Relaxed surfaces of In3Al7Sb10 (Cm)

Miller indices refer to the conventional cell with roughly a = 7.6 Å, b = 22.1 Å, c = 7.3 Å, beta = 90.0°. A slab's termination, or an adsorbate's site, needn't be the most stable one. Unless it was free, the lattice is the bulk crystal's, which may come from another functional.

A (010) slab (7 Al, 3 In and 10 Sb atoms), relaxed in r2SCAN+rVV10:
20
Lattice="7.2788 0 0 -0.0009 7.6377 0 0 0 23.197" pbc="T T F"
Sb 6.52 2.669 7.003
Sb 2.67 7.374 7.006
In 3.884 2.133 7.722
Al 0.249 0.379 7.779
Al 7.192 3.777 9.339
Sb 6.228 6.287 9.291
Al 3.531 6.428 9.349
Sb 2.598 3.915 9.471
Sb 2.765 0.046 11.598
In 7.198 0.003 11.598
Al 3.555 2.614 11.598
Sb 6.249 2.679 11.598
Sb 2.598 3.915 13.726
Al 3.531 6.428 13.848
Al 7.192 3.777 13.858
Sb 6.228 6.287 13.906
Al 0.249 0.379 15.418
In 3.884 2.133 15.475
Sb 6.52 2.669 16.194
Sb 2.67 7.374 16.191

A (110) slab (14 Al, 6 In and 20 Sb atoms), relaxed in r2SCAN+rVV10 with the first 16 atoms held:
40
Lattice="7.2788 0 0 -0.0004 11.6736 0 0 0 27.7605" pbc="T T F"
Al 3.643 0.035 11.439
Sb 6.314 11.564 11.456
In 0.008 2.5 11.95
Sb 2.839 2.513 11.987
In 3.655 7.474 12.915
Sb 6.478 7.475 12.898
Sb 2.666 10.075 13.28
Al 0.002 9.98 13.373
Al 3.641 3.344 14.387
Sb 6.319 3.369 14.46
Sb 2.674 5.761 14.92
Al 7.277 5.831 14.85
Sb 6.477 10.85 15.771
In 3.655 10.861 15.784
Al 7.277 1.675 16.289
Sb 2.674 1.773 16.3
Sb 6.4 0.743 7.048
Sb 2.738 3.465 7.498
Al 3.943 1.176 7.842
Al 0.279 2.801 8.173
Sb 6.661 8.263 8.291
Al 7.174 10.784 9.037
In 4.04 8.498 9.067
Sb 2.623 10.922 9.071
Al 3.627 4.07 9.945
Sb 6.314 4.297 9.958
Al 7.265 6.78 10.419
Sb 2.661 6.508 10.451
Sb 6.305 6.783 17.157
Al 3.621 6.518 17.313
Sb 2.67 8.997 17.682
Al 7.275 9.223 17.755
In 0.411 4.837 18.638
Sb 6.26 2.409 18.679
Al 3.524 2.588 18.72
Sb 3.016 5.104 19.482
In 3.949 10.501 19.666
Al 0.351 0.502 19.914
Sb 6.582 9.802 20.268
Sb 2.748 1.064 20.79

A (150) slab (21 Al, 9 In and 30 Sb atoms), relaxed in r2SCAN+rVV10 with the first 20 atoms held:
60
Lattice="7.2788 0 0 -0.0022 22.0517 0 0 0 23.4488" pbc="T T F"
Sb 2.666 11.002 10.991
Al 7.277 2.209 11.135
Al 0.002 6.597 11.096
Al 0.002 10.991 11.123
Al 7.276 15.447 11.123
Sb 2.673 15.528 11.067
In 0.006 19.844 11.123
Sb 2.837 19.877 11.142
Sb 2.675 2.201 11.233
Sb 2.666 6.488 11.171
Sb 6.314 4.415 12.288
Al 3.641 0.025 12.413
Al 3.642 4.371 12.427
In 3.655 8.798 12.417
Sb 6.477 8.787 12.404
In 3.655 13.236 12.369
Sb 6.477 13.219 12.367
Al 3.641 17.646 12.35
Sb 6.319 0.092 12.452
Sb 6.313 17.547 12.458
Sb 2.848 4.377 6.854
Sb 2.837 8.939 6.966
Sb 2.847 21.909 7.022
Sb 3.044 13.276 7.057
Sb 2.838 17.638 7.135
Al 0.49 4.382 7.892
Al 0.447 8.816 7.924
In 0.438 13.233 7.892
Al 0.434 22.015 7.915
Al 0.399 17.687 7.968
Sb 6.264 19.866 8.43
In 3.509 2.172 8.509
In 3.508 6.618 8.456
Sb 6.425 6.588 8.536
Al 3.541 11.046 8.46
Al 3.536 15.463 8.531
Al 3.516 19.816 8.539
Sb 6.428 2.188 8.574
Sb 6.275 10.925 8.62
Sb 6.274 15.538 8.623
Sb 2.634 17.623 14.84
Sb 2.637 0.114 14.917
Sb 2.787 4.434 14.987
In 7.15 4.41 15.011
Al 7.168 8.83 15.004
Sb 2.622 13.09 15.035
Al 7.18 13.215 14.964
Al 7.197 17.606 14.994
Al 7.173 22.046 15.004
Sb 2.631 8.788 15.107
Al 4.093 2.217 15.592
Al 4.084 6.649 15.623
Al 4.04 10.954 15.595
In 4.095 15.377 15.65
In 4.087 19.881 15.632
Sb 6.493 11.035 16.363
Sb 6.697 19.819 16.433
Sb 6.49 2.096 16.527
Sb 6.497 6.724 16.515
Sb 6.703 15.404 16.452

A (130) slab (14 Al, 6 In and 20 Sb atoms), relaxed in r2SCAN+rVV10 with the first 16 atoms held:
40
Lattice="7.2788 0 0 -0.0013 15.9041 0 0 0 24.6068" pbc="T T F"
Al 7.277 6.739 10.339
Sb 2.674 6.831 10.304
In 3.655 4.293 11.017
Sb 6.478 4.277 11.011
In 0.007 11.007 11.395
Sb 2.838 11.034 11.422
Sb 6.314 8.457 12.139
Al 3.642 8.578 12.058
Al 7.276 15.291 12.468
Sb 2.673 15.26 12.561
Al 3.64 12.865 13.184
Sb 6.318 12.92 13.238
Sb 2.666 3.532 13.531
Al 0.002 3.656 13.484
Sb 6.314 1.252 14.116
Al 3.642 1.175 14.241
Sb 2.772 9.925 7.017
Sb 6.418 7.229 7.84
Al 0.333 9.561 7.916
Sb 2.852 14.054 7.9
Al 3.961 8.016 8.331
Sb 6.28 11.68 8.783
Al 0.442 13.892 8.8
Sb 2.861 2.583 8.886
Al 3.542 11.682 8.902
Al 0.47 2.286 9.817
In 3.503 0.021 9.917
Sb 6.425 15.886 9.975
Sb 2.627 7.969 14.474
Al 7.186 7.88 14.615
In 4.077 5.593 14.766
Sb 6.706 5.375 15.488
Sb 2.637 12.347 15.64
Al 7.183 12.148 15.673
In 4.087 9.962 15.79
In 0.366 0.023 16.289
Sb 6.691 9.663 16.564
Al 4.018 14.354 16.696
Sb 2.979 0.85 16.829
Sb 6.406 13.822 17.63
